Relaxed structures: Pm-3m LaZn(111) on Fm-3m Au(111)

4 cells of LaZn(111) on 13 of Au(111), with [01-1] along [3-41]; the film is strained by −0.8% and −0.8% in the plane and +0.8% along its normal. The learned potential PET-MAD placed the film on the substrate, for up to three pairs of terminations. DFT then relaxed up to 6 Å on each side of the interface, with the rest of the substrate held and the rest of the film rigid, and the same atoms of each slab alone.

The interface (65 Au, 24 La and 24 Zn atoms), relaxed in r2SCAN+rVV10:
113
Lattice="-2.9074 10.0714 0 -7.2684 -7.5535 0 0 0 38.4" pbc="T T F"
Au -7.267 -5.878 7.491
Au -5.813 -3.36 7.491
Au -7.267 -0.842 7.491
Au -4.359 -0.842 7.491
Au -1.452 -0.842 7.491
Au -8.721 1.676 7.491
Au -5.813 1.676 7.491
Au -2.906 1.676 7.491
Au -7.267 4.194 7.491
Au -4.359 4.194 7.491
Au -1.452 4.194 7.491
Au -5.813 6.711 7.491
Au -2.906 6.711 7.491
Au -5.814 -5.04 9.919
Au -7.268 -2.522 9.919
Au -4.361 -2.522 9.919
Au -8.722 -0.004 9.919
Au -5.814 -0.004 9.919
Au -2.907 -0.004 9.919
Au -7.268 2.514 9.919
Au -4.361 2.514 9.919
Au -1.454 2.514 9.919
Au -5.814 5.032 9.919
Au -2.907 5.032 9.919
Au -4.361 7.549 9.919
Au -2.907 10.067 9.919
Au -7.268 -4.196 12.29
Au -4.361 -4.196 12.29
Au -8.722 -1.679 12.29
Au -5.815 -1.679 12.29
Au -2.907 -1.679 12.29
Au -7.268 0.839 12.29
Au -4.361 0.839 12.29
Au -1.454 0.839 12.29
Au -8.722 3.357 12.29
Au -5.815 3.357 12.29
Au -2.907 3.357 12.29
Au -4.361 5.875 12.29
Au -2.907 8.393 12.29
Au -4.356 -0.886 14.541
Au -5.743 -3.386 14.617
Au -5.905 1.528 14.604
Au -2.929 1.741 14.605
Au -1.419 4.182 14.586
Au -4.294 4.369 14.568
Au -7.365 -0.843 14.748
Au -1.425 -0.775 14.749
Au -7.184 4.176 14.706
Au -7.153 -5.861 14.765
Au -8.746 1.678 14.809
Au -5.784 6.789 14.768
Au -2.936 6.789 15.016
Au -5.373 3.133 16.707
Au -4.191 0.594 16.826
Au -7.271 -2.625 16.871
Au -1.467 1.145 16.956
Au -2.821 4.355 17.027
Au -5.452 -4.917 17.09
Au -4.492 -2.169 17.059
Au -3.179 8.485 17.337
Au -7.596 1.449 17.38
La -5.162 6.162 17.733
Au -5.818 -0.452 18.769
Au -1.076 3.226 18.831
La -8.712 -1.063 18.929
Au -6.73 3.759 18.938
Au -2.485 -0.727 18.99
La -6.716 -6.845 19.178
Zn -5.828 -3.318 19.24
La -3.996 2.294 19.289
Zn -7.048 1.401 20.368
Zn -3.725 5.124 20.765
Zn -2.054 0.742 21.081
La -4.817 -0.902 21.44
La -3.394 8.177 21.37
La -8.222 -4.017 21.741
La -6.695 4.671 21.673
Zn -4.165 2.455 22.441
Zn -8.115 -1.082 22.629
Zn -6.747 -6.628 22.685
Zn -2.86 -2.743 23.007
La -7.185 1.604 23.654
La -5.933 -3.456 23.888
La -3.575 5.26 23.854
La -2.278 0.403 23.997
Zn -5.107 -0.509 24.87
Zn -1.473 3.268 24.87
Zn -6.561 4.527 24.87
Zn -2.927 8.304 24.87
La -6.561 -6.384 25.958
La -2.927 -2.607 25.958
La -8.014 -1.348 25.958
La -4.38 2.429 25.958
Zn -5.836 -3.445 27.082
Zn -2.201 0.332 27.082
Zn -7.289 1.591 27.082
Zn -3.655 5.368 27.082
La -5.109 -0.514 28.003
La -1.475 3.263 28.003
La -6.563 4.522 28.003
La -2.929 8.299 28.003
Zn -6.56 -6.391 29.322
Zn -2.926 -2.614 29.322
Zn -8.014 -1.355 29.322
Zn -4.38 2.421 29.322
La -5.83 -3.457 30.38
La -2.196 0.32 30.38
La -7.284 1.579 30.38
La -3.65 5.356 30.38
Zn -5.105 -0.52 30.912
Zn -1.471 3.256 30.912
Zn -6.558 4.515 30.912
Zn -2.924 8.292 30.912

The strained slab of Pm-3m LaZn(111) alone (24 La and 24 Zn atoms), relaxed in r2SCAN+rVV10:
48
Lattice="-2.9074 10.0714 0 -7.2684 -7.5535 0 0 0 25.6" pbc="T T F"
La -2.911 -2.539 7.147
La -8.016 -1.275 7.147
La -4.372 2.498 7.148
La -6.557 -6.328 7.15
Zn -5.827 -3.38 8.067
Zn -2.198 0.398 8.081
Zn -7.275 1.655 8.079
Zn -3.648 5.429 8.083
La -5.108 -0.488 9.228
La -1.466 3.294 9.227
La -6.566 4.556 9.229
La -2.924 8.332 9.232
Zn -6.562 -6.366 10.262
Zn -2.923 -2.589 10.256
Zn -8.017 -1.329 10.258
Zn -4.381 2.447 10.253
La -5.829 -3.415 11.332
La -2.198 0.36 11.33
La -7.282 1.619 11.33
La -3.65 5.392 11.33
Zn -5.101 -0.473 12.391
Zn -1.466 3.303 12.391
Zn -6.554 4.562 12.391
Zn -2.92 8.339 12.391
La -6.554 -6.348 13.479
La -2.92 -2.571 13.479
La -8.008 -1.313 13.479
La -4.374 2.464 13.479
Zn -5.829 -3.409 14.603
Zn -2.195 0.367 14.603
Zn -7.283 1.626 14.603
Zn -3.648 5.403 14.603
La -5.102 -0.479 15.524
La -1.468 3.298 15.524
La -6.556 4.557 15.524
La -2.922 8.334 15.524
Zn -6.554 -6.356 16.843
Zn -2.919 -2.579 16.843
Zn -8.007 -1.32 16.843
Zn -4.373 2.457 16.843
La -5.824 -3.422 17.901
La -2.189 0.355 17.901
La -7.277 1.614 17.901
La -3.643 5.391 17.901
Zn -5.098 -0.485 18.433
Zn -1.464 3.292 18.433
Zn -6.552 4.551 18.433
Zn -2.918 8.327 18.433

The interface (65 Au, 24 La and 24 Zn atoms), relaxed in r2SCAN+rVV10:
113
Lattice="-2.9074 10.0714 0 -7.2684 -7.5535 0 0 0 38.4" pbc="T T F"
Au -7.267 -5.878 7.658
Au -5.813 -3.36 7.658
Au -7.267 -0.842 7.658
Au -4.359 -0.842 7.658
Au -1.452 -0.842 7.658
Au -8.721 1.676 7.658
Au -5.813 1.676 7.658
Au -2.906 1.676 7.658
Au -7.267 4.194 7.658
Au -4.359 4.194 7.658
Au -1.452 4.194 7.658
Au -5.813 6.711 7.658
Au -2.906 6.711 7.658
Au -5.814 -5.04 10.086
Au -7.268 -2.522 10.086
Au -4.361 -2.522 10.086
Au -8.722 -0.004 10.086
Au -5.814 -0.004 10.086
Au -2.907 -0.004 10.086
Au -7.268 2.514 10.086
Au -4.361 2.514 10.086
Au -1.454 2.514 10.086
Au -5.814 5.032 10.086
Au -2.907 5.032 10.086
Au -4.361 7.549 10.086
Au -2.907 10.067 10.086
Au -7.268 -4.196 12.457
Au -4.361 -4.196 12.457
Au -8.722 -1.679 12.457
Au -5.815 -1.679 12.457
Au -2.907 -1.679 12.457
Au -7.268 0.839 12.457
Au -4.361 0.839 12.457
Au -1.454 0.839 12.457
Au -8.722 3.357 12.457
Au -5.815 3.357 12.457
Au -2.907 3.357 12.457
Au -4.361 5.875 12.457
Au -2.907 8.393 12.457
Au -7.264 -5.792 14.798
Au -5.865 -3.346 14.799
Au -1.437 -0.87 14.841
Au -7.235 -0.792 14.845
Au -4.338 -0.779 14.796
Au -8.715 1.691 14.755
Au -5.75 1.657 14.803
Au -5.777 6.684 14.806
Au -2.969 6.694 14.805
Au -2.841 1.685 14.871
Au -7.31 4.229 14.851
Au -4.393 4.156 14.864
Au -1.477 4.268 14.862
Au -4.371 -2.482 16.938
Au -7.176 -7.322 17.064
Au -8.963 0.001 17.07
Au -7.139 2.394 17.06
Au -7.192 -2.274 17.243
Au -2.756 -0.175 17.245
Au -4.284 2.419 17.275
Au -1.405 2.665 17.274
Au -6.044 5.077 17.253
Au -3.061 5.05 17.278
Au -5.485 -5.602 18.705
Au -6.511 0.059 18.689
Au -3.995 8.17 18.719
Zn -8.71 1.721 19.099
Zn -7.265 -3.798 19.229
Zn -4.054 0.665 19.226
Zn -4.684 5.731 19.254
La -4.365 -2.495 19.79
La -9.053 -1.364 19.908
La -1.056 1.021 19.911
La -5.886 2.952 19.921
Zn -2.893 3.408 21.087
Zn -5.343 -5.335 21.293
Zn -6.344 -0.189 21.286
Zn -4.343 8.132 21.31
La -7.339 -3.219 22.375
La -3.52 0.486 22.385
La -8.737 1.706 22.361
La -5.151 5.328 22.387
Zn -4.348 -2.467 23.128
Zn -5.817 2.421 23.25
Zn -2.317 6.383 23.233
Zn -0.632 1.384 23.256
La -6.549 -0.383 24.416
La -2.915 3.394 24.416
La -8.003 4.653 24.416
La -4.369 8.429 24.416
Zn -7.276 -3.321 25.503
Zn -3.642 0.456 25.503
Zn -8.73 1.715 25.503
Zn -5.095 5.492 25.503
La -4.376 -2.483 26.549
La -0.741 1.294 26.549
La -5.829 2.553 26.549
La -2.195 6.33 26.549
Zn -6.552 -0.383 27.676
Zn -2.918 3.394 27.676
Zn -8.006 4.653 27.676
Zn -4.372 8.43 27.676
La -7.279 -3.323 28.7
La -3.645 0.454 28.7
La -8.732 1.713 28.7
La -5.098 5.489 28.7
Zn -4.373 -2.489 29.813
Zn -0.739 1.288 29.813
Zn -5.827 2.547 29.813
Zn -2.193 6.324 29.813
La -6.556 -0.393 30.737
La -2.921 3.383 30.737
La -8.009 4.642 30.737
La -4.375 8.419 30.737

The strained slab of Pm-3m LaZn(111) alone (24 La and 24 Zn atoms), relaxed in r2SCAN+rVV10:
48
Lattice="-2.9074 10.0714 0 -7.2684 -7.5535 0 0 0 25.6" pbc="T T F"
Zn -7.302 -3.315 7.111
Zn -3.667 0.462 7.111
Zn -8.755 1.721 7.111
Zn -5.121 5.498 7.111
La -4.398 -2.487 7.741
La -0.764 1.29 7.741
La -5.851 2.549 7.741
La -2.217 6.325 7.741
Zn -6.575 -0.375 8.753
Zn -2.941 3.402 8.753
Zn -8.029 4.661 8.753
Zn -4.395 8.437 8.753
La -7.299 -3.295 10.061
La -3.665 0.482 10.061
La -8.753 1.741 10.061
La -5.119 5.518 10.061
Zn -4.392 -2.455 10.942
Zn -0.758 1.321 10.942
Zn -5.846 2.58 10.942
Zn -2.211 6.357 10.942
La -6.574 -0.358 12.116
La -2.94 3.419 12.116
La -8.028 4.677 12.116
La -4.394 8.454 12.116
Zn -7.301 -3.296 13.203
Zn -3.667 0.481 13.203
Zn -8.755 1.74 13.203
Zn -5.121 5.517 13.203
La -4.401 -2.458 14.249
La -0.767 1.319 14.249
La -5.855 2.578 14.249
La -2.22 6.355 14.249
Zn -6.578 -0.358 15.376
Zn -2.943 3.419 15.376
Zn -8.031 4.678 15.376
Zn -4.397 8.454 15.376
La -7.304 -3.298 16.4
La -3.67 0.479 16.4
La -8.758 1.738 16.4
La -5.124 5.514 16.4
Zn -4.399 -2.464 17.513
Zn -0.764 1.313 17.513
Zn -5.852 2.572 17.513
Zn -2.218 6.348 17.513
La -6.581 -0.369 18.437
La -2.947 3.408 18.437
La -8.035 4.667 18.437
La -4.401 8.444 18.437
